Relaxed structures from a DFT study of Sc on Mo's site in free-standing monolayer 2H-MoSe2

They can include metastable forms and reference structures, such as a clean host or a free molecule. Learned potentials proposed many of the starting structures, and made any amorphous part.

A slab (Mo35ScSe72, charge -2, net moment 1 μB), relaxed in r2SCAN+rVV10:
108
Lattice="19.822 0 0 -9.911 17.1663 0 0 0 19" pbc="T T F"
Se 6.61 1.904 7.846
Se 9.914 1.904 7.844
Se 13.222 1.902 7.845
Se 0.003 2.019 7.828
Se -1.655 4.83 7.83
Se 1.665 4.813 7.837
Se 4.955 4.771 7.846
Se 8.261 4.767 7.845
Se 11.567 4.766 7.845
Se 14.874 4.764 7.845
Se -3.302 7.646 7.84
Se 3.305 7.644 7.837
Se 6.607 7.629 7.845
Se 9.913 7.629 7.845
Se 13.219 7.628 7.844
Se 0.004 7.653 7.839
Se -4.943 10.486 7.838
Se -1.647 10.494 7.838
Se 1.648 10.493 7.838
Se 4.943 10.482 7.837
Se 8.257 10.49 7.846
Se 11.567 10.49 7.846
Se -6.577 13.326 7.839
Se -3.288 13.342 7.839
Se 0 13.345 7.838
Se 3.285 13.336 7.839
Se 6.575 13.318 7.838
Se -8.166 16.159 7.805
Se -4.918 16.199 7.839
Se -1.641 16.204 7.838
Se 1.639 16.203 7.84
Se 4.901 16.185 7.83
Se 8.163 16.153 7.828
Se 3.3 1.9 7.854
Se 16.55 1.889 7.872
Se 9.915 13.358 7.854
Mo 1.678 2.931 9.5
Mo 4.958 2.862 9.5
Mo 8.264 2.859 9.499
Mo 11.568 2.856 9.499
Mo 14.874 2.857 9.499
Mo -1.64 2.964 9.5
Mo -3.306 5.75 9.499
Mo 6.609 5.723 9.5
Mo 9.914 5.72 9.499
Mo 13.221 5.72 9.499
Mo 0.002 5.761 9.5
Mo 3.31 5.754 9.5
Mo -4.95 8.587 9.499
Mo -1.648 8.597 9.499
Mo 1.654 8.596 9.499
Mo 4.951 8.586 9.5
Mo 8.26 8.581 9.5
Mo 11.567 8.58 9.499
Mo -6.583 11.427 9.499
Mo -3.292 11.439 9.499
Mo 0 11.444 9.499
Mo 3.293 11.436 9.499
Mo 6.582 11.423 9.5
Mo 9.911 11.441 9.5
Mo 8.212 14.248 9.5
Mo -8.214 14.253 9.5
Mo -4.927 14.289 9.499
Mo -1.641 14.298 9.499
Mo 1.642 14.295 9.499
Mo 4.922 14.284 9.5
Sc -9.878 17.147 9.5
Mo 6.525 17.104 9.5
Mo -6.539 17.153 9.5
Mo -3.277 17.154 9.499
Mo -0.001 17.159 9.499
Mo 3.279 17.154 9.499
Se 3.3 1.901 11.145
Se 16.55 1.889 11.127
Se 9.915 13.358 11.146
Se 6.61 1.904 11.153
Se 9.914 1.904 11.154
Se 13.222 1.902 11.154
Se 0.003 2.02 11.172
Se -1.655 4.83 11.169
Se 1.665 4.813 11.162
Se 4.955 4.771 11.153
Se 8.261 4.767 11.154
Se 11.567 4.766 11.153
Se 14.874 4.765 11.154
Se -3.302 7.646 11.159
Se 3.305 7.645 11.162
Se 6.607 7.629 11.154
Se 9.913 7.629 11.154
Se 13.219 7.628 11.154
Se 0.004 7.653 11.16
Se -4.943 10.485 11.16
Se -1.647 10.494 11.16
Se 1.647 10.493 11.16
Se 4.943 10.482 11.162
Se 8.257 10.489 11.153
Se 11.567 10.49 11.153
Se -6.576 13.325 11.16
Se -3.287 13.342 11.159
Se -0.001 13.345 11.16
Se 3.285 13.336 11.16
Se 6.575 13.318 11.162
Se -8.165 16.158 11.195
Se -4.917 16.199 11.16
Se -1.641 16.204 11.16
Se 1.638 16.203 11.159
Se 4.901 16.185 11.17
Se 8.164 16.153 11.172

A slab (Mo35ScSe72, charge -2, net moment 1 μB), relaxed in HSE06:
108
Lattice="19.6876 0 0 -9.8438 17.05 0 0 0 19" pbc="T T F"
Se 0.002 2.012 7.83
Se -1.644 4.804 7.832
Se 1.653 4.779 7.845
Se -3.282 7.596 7.848
Se 0.003 7.603 7.846
Se 3.281 7.594 7.844
Se -4.912 10.417 7.845
Se -1.639 10.425 7.845
Se 1.634 10.423 7.846
Se 4.908 10.411 7.844
Se -6.539 13.24 7.847
Se 3.261 13.246 7.846
Se 6.531 13.229 7.845
Se -3.271 13.255 7.847
Se -0.004 13.256 7.845
Se 8.102 16.042 7.83
Se -8.113 16.05 7.799
Se -4.891 16.093 7.847
Se -1.634 16.096 7.845
Se 1.624 16.094 7.847
Se 4.861 16.071 7.831
Se 3.282 1.891 7.86
Se 6.566 1.892 7.853
Se 9.846 1.892 7.851
Se 13.131 1.89 7.851
Se 16.441 1.874 7.886
Se 4.921 4.741 7.853
Se 8.204 4.736 7.851
Se 11.488 4.734 7.853
Se 14.773 4.733 7.851
Se 6.561 7.578 7.852
Se 9.845 7.577 7.851
Se 13.128 7.577 7.851
Se 8.198 10.417 7.853
Se 11.488 10.417 7.853
Se 9.847 13.262 7.86
Mo 4.927 2.845 9.5
Mo 8.209 2.841 9.499
Mo 11.489 2.837 9.499
Mo 14.77 2.839 9.499
Mo 1.678 2.909 9.5
Mo -1.625 2.961 9.5
Mo -3.284 5.711 9.499
Mo -0.001 5.724 9.5
Mo 3.286 5.717 9.5
Mo 6.565 5.685 9.499
Mo 9.846 5.682 9.499
Mo 13.131 5.682 9.499
Mo -4.919 8.531 9.499
Mo -1.638 8.541 9.499
Mo 1.642 8.54 9.499
Mo 4.916 8.529 9.499
Mo 8.202 8.522 9.499
Mo 11.487 8.52 9.499
Mo 6.536 11.345 9.499
Mo -6.541 11.351 9.499
Mo -3.273 11.363 9.499
Mo -0.002 11.368 9.499
Mo 3.269 11.358 9.499
Mo 9.843 11.36 9.499
Mo 8.163 14.143 9.499
Mo -8.168 14.155 9.5
Mo -4.899 14.195 9.499
Mo -1.633 14.203 9.499
Mo 1.628 14.198 9.499
Mo 4.886 14.189 9.499
Sc -9.805 17.028 9.5
Mo -6.499 17.046 9.5
Mo -3.257 17.039 9.499
Mo -0.004 17.044 9.499
Mo 3.255 17.038 9.499
Mo 6.467 16.976 9.5
Se 3.282 1.891 11.139
Se 6.566 1.892 11.146
Se 9.846 1.892 11.147
Se 13.131 1.889 11.147
Se 16.441 1.874 11.113
Se 4.921 4.741 11.146
Se 8.205 4.736 11.147
Se 11.489 4.734 11.145
Se 14.773 4.733 11.147
Se 6.561 7.578 11.147
Se 9.845 7.577 11.147
Se 13.128 7.577 11.147
Se 8.198 10.417 11.146
Se 11.488 10.417 11.146
Se 9.847 13.262 11.139
Se 0.002 2.013 11.17
Se -1.644 4.805 11.167
Se 1.653 4.78 11.154
Se -3.282 7.596 11.151
Se 0.003 7.603 11.153
Se 3.281 7.594 11.154
Se -4.912 10.417 11.153
Se -1.638 10.425 11.153
Se 1.634 10.423 11.152
Se 4.908 10.412 11.154
Se -6.539 13.239 11.152
Se 3.261 13.246 11.152
Se 6.531 13.229 11.153
Se -3.27 13.255 11.151
Se -0.004 13.256 11.152
Se 8.102 16.042 11.17
Se -8.112 16.05 11.201
Se -4.891 16.093 11.152
Se -1.633 16.095 11.153
Se 1.624 16.094 11.15
Se 4.861 16.071 11.167

A slab (Mo35ScSe72, net moment 3 μB), relaxed in HSE06:
108
Lattice="19.6876 0 0 -9.8438 17.05 0 0 0 19" pbc="T T F"
Se 6.568 1.896 7.85
Se 9.844 1.897 7.848
Se 13.12 1.896 7.849
Se 0 2.026 7.826
Se 14.763 4.74 7.849
Se -1.651 4.801 7.832
Se 1.652 4.801 7.832
Se -3.285 7.593 7.846
Se 0 7.602 7.848
Se 3.286 7.593 7.846
Se 6.565 7.577 7.848
Se 13.124 7.577 7.848
Se -4.91 10.408 7.846
Se -1.636 10.422 7.845
Se 1.637 10.422 7.845
Se 4.911 10.408 7.846
Se 8.202 10.414 7.849
Se 11.487 10.414 7.849
Se -6.511 13.219 7.831
Se -3.26 13.249 7.847
Se 3.261 13.249 7.847
Se 6.513 13.219 7.831
Se 0 13.256 7.845
Se -8.09 16.037 7.826
Se 8.091 16.038 7.826
Se -4.86 16.08 7.832
Se -1.625 16.099 7.846
Se 1.626 16.099 7.846
Se 4.861 16.08 7.831
Se 3.271 1.889 7.876
Se 16.417 1.889 7.874
Se 4.926 4.74 7.85
Se 8.205 4.737 7.85
Se 11.483 4.737 7.85
Se 9.844 7.576 7.85
Se 9.844 13.272 7.874
Sc 0 0 9.5
Mo 9.844 0.002 9.5
Mo 4.931 2.847 9.501
Mo 8.206 2.842 9.5
Mo 11.482 2.842 9.5
Mo 14.757 2.847 9.5
Mo -1.653 2.956 9.5
Mo 1.652 2.956 9.5
Mo -3.289 5.709 9.5
Mo 0 5.717 9.5
Mo 3.289 5.709 9.501
Mo 6.564 5.686 9.501
Mo 9.844 5.683 9.5
Mo 13.124 5.686 9.5
Mo -4.923 8.524 9.5
Mo -1.642 8.537 9.5
Mo 1.643 8.537 9.5
Mo 4.924 8.524 9.5
Mo 8.202 8.523 9.5
Mo 11.487 8.522 9.5
Mo -6.544 11.347 9.5
Mo 6.546 11.348 9.5
Mo -3.271 11.359 9.5
Mo 0 11.367 9.5
Mo 3.272 11.359 9.5
Mo 9.844 11.357 9.5
Mo -8.11 14.141 9.5
Mo 8.111 14.141 9.5
Mo -4.893 14.192 9.5
Mo -1.629 14.204 9.5
Mo 1.63 14.204 9.5
Mo 4.894 14.192 9.499
Mo -6.458 17.003 9.5
Mo -3.255 17.044 9.5
Mo 3.256 17.045 9.5
Mo 6.459 17.004 9.5
Se 3.271 1.888 11.125
Se 16.417 1.889 11.125
Se 11.484 4.737 11.15
Se 9.844 7.576 11.15
Se 9.844 13.272 11.125
Se 6.568 1.895 11.151
Se 9.844 1.897 11.152
Se 13.12 1.896 11.15
Se 0 2.026 11.174
Se 4.926 4.74 11.151
Se 8.205 4.737 11.15
Se 14.762 4.74 11.151
Se -1.652 4.801 11.169
Se 1.652 4.801 11.169
Se -3.285 7.593 11.154
Se 0 7.602 11.153
Se 3.286 7.593 11.154
Se 6.565 7.577 11.152
Se 13.124 7.577 11.152
Se -4.91 10.408 11.154
Se -1.636 10.422 11.155
Se 1.637 10.422 11.155
Se 4.911 10.409 11.154
Se 8.202 10.415 11.151
Se 11.486 10.414 11.151
Se -6.512 13.219 11.169
Se -3.26 13.249 11.153
Se 3.261 13.249 11.152
Se 6.513 13.219 11.168
Se 0.001 13.257 11.155
Se -8.09 16.037 11.174
Se 8.091 16.038 11.173
Se -4.86 16.08 11.169
Se -1.625 16.099 11.154
Se 1.626 16.099 11.153
Se 4.861 16.08 11.168

A slab (Mo35ScSe72, charge -1, net moment 2 μB), relaxed in HSE06:
108
Lattice="19.6876 0 0 -9.8438 17.05 0 0 0 19" pbc="T T F"
Se 0 2.028 7.835
Se -1.65 4.809 7.831
Se 1.65 4.81 7.83
Se 0 7.609 7.849
Se 3.286 7.598 7.85
Se -4.912 10.413 7.847
Se -1.637 10.425 7.85
Se 1.638 10.425 7.85
Se 4.913 10.414 7.847
Se -3.265 13.248 7.85
Se 0 13.256 7.849
Se -8.097 16.047 7.819
Se 8.099 16.047 7.821
Se -4.861 16.075 7.834
Se 4.862 16.076 7.836
Se 3.261 1.878 7.882
Se 6.564 1.893 7.852
Se 9.844 1.894 7.853
Se 13.124 1.892 7.853
Se 16.426 1.879 7.883
Se 4.921 4.736 7.853
Se 8.203 4.735 7.855
Se 11.486 4.735 7.856
Se 14.768 4.736 7.854
Se -3.285 7.597 7.85
Se 6.563 7.576 7.854
Se 9.844 7.574 7.853
Se 13.126 7.576 7.854
Se 8.199 10.411 7.856
Se 11.489 10.411 7.856
Se -6.54 13.232 7.853
Se 3.266 13.248 7.85
Se 6.541 13.232 7.854
Se 9.844 13.247 7.851
Se -1.626 16.096 7.851
Se 1.627 16.096 7.851
Mo 4.926 2.841 9.501
Mo 8.204 2.839 9.503
Mo 11.484 2.839 9.504
Mo 14.762 2.841 9.502
Mo -1.648 2.968 9.5
Mo 1.648 2.969 9.5
Mo -3.287 5.713 9.503
Mo 0.001 5.726 9.501
Mo 3.287 5.713 9.502
Mo 6.56 5.683 9.503
Mo 9.844 5.681 9.504
Mo 13.128 5.683 9.504
Mo -4.921 8.53 9.504
Mo -1.642 8.541 9.503
Mo 1.643 8.541 9.503
Mo 4.922 8.53 9.503
Mo 8.203 8.517 9.504
Mo 11.485 8.517 9.504
Mo -6.541 11.345 9.503
Mo 6.542 11.345 9.503
Mo -3.274 11.36 9.504
Mo 0 11.369 9.504
Mo 3.274 11.36 9.504
Mo 9.844 11.356 9.503
Mo 8.189 14.146 9.502
Mo 11.5 14.146 9.501
Mo -4.891 14.195 9.502
Mo -1.631 14.2 9.503
Mo 1.632 14.2 9.504
Mo 4.892 14.195 9.503
Mo -6.472 16.982 9.5
Mo -3.257 17.043 9.502
Mo 0 17.048 9.504
Mo 3.257 17.043 9.503
Mo 6.473 16.983 9.501
Sc 9.844 17.026 9.499
Se 3.26 1.878 11.118
Se 16.428 1.879 11.12
Se 6.562 1.893 11.152
Se 9.844 1.894 11.153
Se 13.125 1.892 11.153
Se 0.001 2.026 11.165
Se 4.92 4.735 11.15
Se 8.202 4.734 11.151
Se 11.486 4.734 11.152
Se 14.769 4.735 11.151
Se -1.648 4.807 11.172
Se 1.65 4.807 11.172
Se -3.285 7.597 11.156
Se 0.001 7.607 11.156
Se 3.286 7.596 11.156
Se 6.562 7.575 11.152
Se 9.844 7.574 11.154
Se 13.126 7.576 11.153
Se -4.912 10.414 11.159
Se -1.637 10.425 11.157
Se 1.638 10.425 11.157
Se 4.913 10.413 11.159
Se 8.199 10.412 11.151
Se 11.489 10.412 11.151
Se -6.541 13.234 11.151
Se -3.266 13.249 11.156
Se 3.267 13.249 11.157
Se 6.542 13.233 11.151
Se 9.845 13.249 11.152
Se 0 13.257 11.158
Se -8.098 16.048 11.181
Se 8.1 16.048 11.18
Se -4.863 16.077 11.168
Se -1.628 16.096 11.155
Se 1.628 16.096 11.156
Se 4.864 16.076 11.169

A slab (Mo35ScSe72, charge +1, net moment 2 μB), relaxed in rev-vdW-DF2:
108
Lattice="19.8217 0 0 -9.9108 17.1661 0 0 0 19" pbc="T T F"
Se 3.303 1.903 7.838
Se 6.616 1.912 7.826
Se 9.912 1.911 7.822
Se 13.213 1.911 7.826
Se 16.54 1.895 7.847
Se 0.002 2.037 7.831
Se -1.666 4.841 7.811
Se 1.671 4.833 7.815
Se 4.963 4.774 7.825
Se 8.263 4.77 7.825
Se 11.562 4.769 7.827
Se 14.862 4.768 7.825
Se -3.31 7.645 7.824
Se 3.309 7.646 7.821
Se 6.611 7.627 7.825
Se 9.911 7.625 7.825
Se 13.212 7.626 7.822
Se 0.001 7.655 7.823
Se -4.946 10.479 7.822
Se -1.649 10.494 7.821
Se 1.648 10.493 7.822
Se 4.944 10.477 7.821
Se 8.258 10.481 7.826
Se 11.563 10.481 7.827
Se -6.565 13.309 7.817
Se -3.286 13.341 7.824
Se -0.001 13.347 7.821
Se 3.282 13.338 7.823
Se 6.561 13.303 7.816
Se 9.914 13.354 7.838
Se -8.148 16.148 7.804
Se 8.148 16.146 7.831
Se -4.897 16.197 7.817
Se -1.637 16.21 7.822
Se 1.635 16.21 7.824
Se 4.885 16.188 7.811
Mo 6.635 0 9.5
Mo 9.91 0.006 9.5
Mo 13.19 0.002 9.5
Mo 4.961 2.866 9.5
Mo 8.266 2.863 9.5
Mo 11.562 2.859 9.5
Mo 14.871 2.858 9.5
Mo -1.656 2.975 9.5
Mo 1.677 2.956 9.5
Mo 6.611 5.724 9.5
Mo 9.911 5.722 9.5
Mo 13.216 5.724 9.5
Mo 16.504 5.742 9.5
Mo 0 5.756 9.5
Mo 3.319 5.75 9.5
Mo -1.653 8.595 9.5
Mo 1.655 8.594 9.5
Mo 4.957 8.582 9.5
Mo 8.26 8.579 9.5
Mo 11.564 8.576 9.5
Mo 14.86 8.581 9.5
Mo -6.594 11.42 9.5
Mo -3.296 11.437 9.5
Mo -0.001 11.445 9.5
Mo 3.296 11.436 9.5
Mo 6.591 11.416 9.5
Mo 9.909 11.437 9.5
Mo -8.195 14.241 9.5
Mo 8.189 14.236 9.501
Mo -4.931 14.291 9.5
Mo -1.642 14.302 9.5
Mo 1.641 14.3 9.5
Mo 4.926 14.288 9.501
Sc -9.874 17.145 9.5
Mo -6.519 17.142 9.5
Mo 6.506 17.113 9.5
Se 3.303 1.904 11.162
Se 6.616 1.912 11.174
Se 9.912 1.911 11.178
Se 13.213 1.911 11.175
Se 16.54 1.895 11.154
Se 0.002 2.036 11.169
Se -1.666 4.841 11.19
Se 1.671 4.833 11.185
Se 4.963 4.774 11.175
Se 8.263 4.77 11.175
Se 11.562 4.769 11.173
Se 14.862 4.768 11.175
Se -3.31 7.645 11.176
Se 3.309 7.646 11.18
Se 6.611 7.627 11.176
Se 9.911 7.625 11.175
Se 13.212 7.626 11.178
Se 0.001 7.655 11.177
Se -4.946 10.479 11.178
Se -1.649 10.494 11.179
Se 1.648 10.493 11.178
Se 4.944 10.477 11.18
Se 8.258 10.481 11.175
Se 11.563 10.481 11.174
Se -6.565 13.309 11.183
Se -3.286 13.341 11.177
Se -0.001 13.347 11.179
Se 3.282 13.338 11.178
Se 6.561 13.303 11.185
Se 9.914 13.354 11.163
Se -8.148 16.148 11.196
Se 8.148 16.146 11.169
Se -4.897 16.197 11.183
Se -1.637 16.21 11.178
Se 1.635 16.21 11.176
Se 4.885 16.188 11.19

A slab (Mo35ScSe72, net moment 3 μB), relaxed in rev-vdW-DF2:
108
Lattice="19.8217 0 0 -9.9108 17.1661 0 0 0 19" pbc="T T F"
Se 3.294 1.902 7.845
Se 6.611 1.908 7.826
Se 9.911 1.909 7.823
Se 13.211 1.908 7.826
Se 16.528 1.902 7.845
Se 0.001 2.02 7.808
Se -1.663 4.822 7.813
Se 1.663 4.822 7.814
Se 4.958 4.771 7.826
Se 8.26 4.769 7.826
Se 11.562 4.769 7.826
Se 14.864 4.771 7.826
Se -3.307 7.642 7.822
Se 0 7.649 7.824
Se 3.307 7.642 7.822
Se 6.609 7.628 7.824
Se 9.911 7.628 7.826
Se 13.213 7.628 7.823
Se -4.945 10.481 7.821
Se -1.648 10.492 7.821
Se 1.649 10.492 7.821
Se 4.946 10.481 7.822
Se 8.258 10.487 7.826
Se 11.564 10.487 7.826
Se -6.566 13.315 7.813
Se -3.287 13.342 7.823
Se 0 13.347 7.821
Se 3.287 13.342 7.823
Se 6.567 13.315 7.813
Se 9.911 13.363 7.844
Se -8.161 16.156 7.807
Se -4.903 16.195 7.812
Se -1.639 16.209 7.822
Se 1.639 16.208 7.822
Se 4.904 16.195 7.813
Se 8.161 16.157 7.808
Sc 0.001 0 9.501
Mo 9.911 0.001 9.498
Mo 4.96 2.864 9.499
Mo 8.262 2.86 9.498
Mo 11.56 2.86 9.498
Mo 14.862 2.864 9.499
Mo -1.664 2.951 9.5
Mo 1.665 2.952 9.5
Mo -3.312 5.744 9.498
Mo 0 5.749 9.499
Mo 3.312 5.744 9.499
Mo 6.608 5.725 9.498
Mo 9.911 5.722 9.498
Mo 13.214 5.725 9.498
Mo -4.957 8.582 9.498
Mo -1.653 8.594 9.498
Mo 1.654 8.594 9.498
Mo 4.957 8.582 9.498
Mo 8.257 8.581 9.498
Mo 11.564 8.581 9.498
Mo -6.592 11.426 9.498
Mo -3.295 11.437 9.497
Mo 0 11.444 9.498
Mo 3.296 11.437 9.498
Mo 6.592 11.425 9.498
Mo 9.911 11.439 9.499
Mo -8.186 14.249 9.499
Mo 8.188 14.249 9.5
Mo -4.932 14.292 9.498
Mo -1.642 14.301 9.498
Mo 1.642 14.301 9.498
Mo 4.932 14.292 9.499
Mo -6.522 17.131 9.5
Mo 6.523 17.132 9.5
Mo -3.281 17.162 9.498
Mo 3.28 17.162 9.499
Se 3.295 1.902 11.154
Se 6.612 1.908 11.171
Se 9.911 1.909 11.173
Se 13.211 1.908 11.171
Se 16.527 1.903 11.155
Se 0 2.02 11.193
Se -1.663 4.823 11.185
Se 1.663 4.823 11.186
Se 4.959 4.771 11.172
Se 8.26 4.769 11.17
Se 11.562 4.769 11.17
Se 14.863 4.772 11.171
Se -3.307 7.643 11.174
Se 0 7.65 11.173
Se 3.307 7.643 11.175
Se 6.609 7.629 11.173
Se 9.911 7.628 11.17
Se 13.213 7.629 11.172
Se -4.945 10.481 11.174
Se -1.648 10.493 11.174
Se 1.648 10.493 11.175
Se 4.945 10.481 11.174
Se 8.258 10.486 11.171
Se 11.564 10.486 11.171
Se -6.565 13.314 11.184
Se -3.286 13.341 11.172
Se 0 13.347 11.174
Se 3.286 13.341 11.173
Se 6.566 13.314 11.185
Se 9.911 13.362 11.155
Se -8.16 16.155 11.193
Se -4.902 16.195 11.185
Se -1.638 16.208 11.174
Se 1.638 16.208 11.174
Se 4.902 16.195 11.185
Se 8.162 16.155 11.193

A slab (Mo35ScSe72, charge -1, net moment 2 μB), relaxed in rev-vdW-DF2:
108
Lattice="19.8217 0 0 -9.9108 17.1661 0 0 0 19" pbc="T T F"
Se 3.311 1.911 7.826
Se 6.614 1.908 7.83
Se 9.913 1.908 7.828
Se 13.217 1.906 7.83
Se -0.003 2.01 7.805
Se -1.66 4.823 7.815
Se 1.664 4.802 7.829
Se 4.959 4.774 7.829
Se 8.262 4.77 7.827
Se 11.565 4.769 7.829
Se 14.868 4.77 7.827
Se -3.304 7.643 7.825
Se 0.002 7.648 7.823
Se 3.304 7.641 7.821
Se 6.608 7.631 7.828
Se 9.912 7.631 7.829
Se 13.216 7.63 7.828
Se -4.943 10.484 7.825
Se -1.648 10.493 7.823
Se 1.646 10.491 7.823
Se 4.942 10.479 7.824
Se 8.259 10.494 7.83
Se 11.565 10.492 7.827
Se -6.563 13.317 7.814
Se -3.286 13.344 7.823
Se -0.002 13.346 7.823
Se 3.282 13.339 7.825
Se 6.557 13.312 7.81
Se -8.17 16.158 7.806
Se -4.92 16.206 7.829
Se -1.642 16.207 7.821
Se 1.636 16.207 7.824
Se 4.897 16.189 7.811
Se 8.153 16.151 7.815
Se 16.538 1.895 7.853
Se 9.91 13.376 7.854
Sc 0.007 0.002 9.501
Mo 3.36 0.01 9.5
Mo 1.687 2.903 9.5
Mo 4.961 2.864 9.5
Mo 8.264 2.863 9.5
Mo 11.564 2.859 9.5
Mo 14.869 2.865 9.5
Mo -1.64 2.951 9.5
Mo -3.31 5.745 9.5
Mo 3.312 5.75 9.5
Mo 6.612 5.725 9.5
Mo 9.913 5.723 9.5
Mo 13.217 5.724 9.5
Mo -0.003 5.754 9.5
Mo -4.953 8.585 9.5
Mo -1.649 8.594 9.5
Mo 1.653 8.592 9.5
Mo 4.951 8.582 9.5
Mo 8.258 8.585 9.5
Mo 11.566 8.585 9.5
Mo -6.59 11.427 9.5
Mo -3.293 11.44 9.5
Mo -0.001 11.444 9.5
Mo 3.292 11.436 9.5
Mo 6.585 11.427 9.5
Mo 9.915 11.445 9.5
Mo 8.168 14.241 9.5
Mo -8.171 14.269 9.5
Mo -4.929 14.286 9.5
Mo -1.643 14.302 9.5
Mo 1.639 14.3 9.5
Mo 4.925 14.287 9.5
Mo 6.508 17.123 9.501
Mo -3.275 17.16 9.5
Mo -0.002 17.163 9.5
Mo 3.278 17.156 9.5
Se 16.538 1.896 11.148
Se 9.91 13.376 11.146
Se 3.311 1.911 11.173
Se 6.614 1.908 11.17
Se 9.913 1.908 11.171
Se 13.217 1.906 11.17
Se -0.003 2.011 11.195
Se -1.66 4.823 11.185
Se 1.664 4.802 11.17
Se 4.959 4.774 11.17
Se 8.262 4.77 11.172
Se 11.565 4.769 11.17
Se 14.868 4.77 11.173
Se -3.304 7.643 11.175
Se 0.003 7.648 11.176
Se 3.304 7.641 11.178
Se 6.608 7.631 11.171
Se 9.912 7.631 11.17
Se 13.216 7.63 11.172
Se -4.943 10.484 11.174
Se -1.648 10.493 11.176
Se 1.646 10.491 11.176
Se 4.942 10.479 11.176
Se 8.259 10.494 11.17
Se 11.565 10.492 11.173
Se -6.562 13.317 11.186
Se -3.286 13.344 11.176
Se -0.002 13.346 11.176
Se 3.281 13.339 11.174
Se 6.556 13.312 11.19
Se -8.169 16.157 11.195
Se -4.92 16.206 11.171
Se -1.642 16.207 11.178
Se 1.636 16.207 11.176
Se 4.897 16.189 11.189
Se 8.153 16.15 11.186

A slab (Mo35ScSe72, charge -2, net moment 1 μB), relaxed in rev-vdW-DF2:
108
Lattice="19.8217 0 0 -9.9108 17.1661 0 0 0 19" pbc="T T F"
Se 3.29 1.898 7.845
Se 6.606 1.904 7.83
Se 9.911 1.905 7.829
Se 13.217 1.904 7.83
Se 16.536 1.897 7.846
Se 0.002 2.018 7.813
Se -1.659 4.819 7.819
Se 1.66 4.818 7.82
Se 4.952 4.769 7.83
Se 8.258 4.768 7.83
Se 11.564 4.767 7.83
Se 14.871 4.768 7.83
Se -3.303 7.645 7.823
Se 3.303 7.645 7.823
Se 6.605 7.631 7.83
Se 9.911 7.631 7.83
Se 13.217 7.63 7.829
Se 0 7.652 7.823
Se -4.942 10.484 7.822
Se -1.647 10.493 7.823
Se 1.646 10.494 7.823
Se 4.941 10.483 7.823
Se 8.256 10.493 7.831
Se 11.565 10.493 7.831
Se -6.569 13.321 7.82
Se -3.285 13.34 7.823
Se 0 13.346 7.823
Se 3.284 13.34 7.823
Se 6.569 13.319 7.821
Se 9.912 13.368 7.845
Se -8.161 16.156 7.809
Se -4.91 16.195 7.82
Se -1.639 16.204 7.822
Se 1.639 16.204 7.823
Se 4.908 16.194 7.82
Se 8.164 16.155 7.813
Mo -1.661 2.943 9.5
Mo 1.666 2.941 9.5
Mo 4.954 2.86 9.5
Mo 8.26 2.859 9.499
Mo 11.563 2.858 9.499
Mo 14.869 2.859 9.499
Mo 6.606 5.724 9.499
Mo 9.911 5.722 9.499
Mo 13.217 5.723 9.499
Mo -3.307 5.752 9.499
Mo 0 5.761 9.499
Mo 3.307 5.754 9.5
Mo -4.949 8.587 9.499
Mo -1.651 8.597 9.499
Mo 1.651 8.597 9.499
Mo 4.949 8.587 9.5
Mo 8.257 8.584 9.5
Mo 11.565 8.583 9.499
Mo -6.583 11.426 9.499
Mo -3.291 11.438 9.499
Mo 0 11.444 9.499
Mo 3.291 11.438 9.499
Mo 6.582 11.425 9.5
Mo 9.911 11.445 9.5
Mo -8.197 14.255 9.5
Mo -4.922 14.286 9.499
Mo -1.641 14.297 9.499
Mo 1.641 14.297 9.499
Mo 4.922 14.286 9.5
Mo 8.197 14.253 9.5
Mo -6.532 17.137 9.5
Mo 6.532 17.132 9.5
Sc -9.906 17.164 9.5
Mo -3.275 17.154 9.499
Mo 0 17.159 9.499
Mo 3.276 17.154 9.499
Se 3.29 1.898 11.155
Se 6.606 1.904 11.168
Se 9.911 1.905 11.169
Se 13.217 1.904 11.169
Se 16.536 1.897 11.153
Se 0.002 2.018 11.186
Se -1.659 4.819 11.18
Se 1.66 4.818 11.179
Se 4.952 4.769 11.169
Se 8.258 4.768 11.169
Se 11.564 4.767 11.169
Se 14.871 4.768 11.169
Se -3.303 7.645 11.176
Se 3.302 7.645 11.176
Se 6.605 7.631 11.17
Se 9.911 7.631 11.169
Se 13.217 7.63 11.169
Se 0 7.652 11.176
Se -4.942 10.484 11.176
Se -1.647 10.494 11.176
Se 1.646 10.494 11.176
Se 4.941 10.483 11.176
Se 8.256 10.493 11.169
Se 11.565 10.493 11.168
Se -6.569 13.32 11.179
Se -3.284 13.34 11.175
Se 0 13.345 11.176
Se 3.284 13.34 11.176
Se 6.568 13.319 11.179
Se 9.912 13.367 11.155
Se -8.161 16.156 11.191
Se -4.909 16.195 11.179
Se -1.639 16.204 11.176
Se 1.639 16.204 11.176
Se 4.908 16.194 11.18
Se 8.164 16.155 11.187
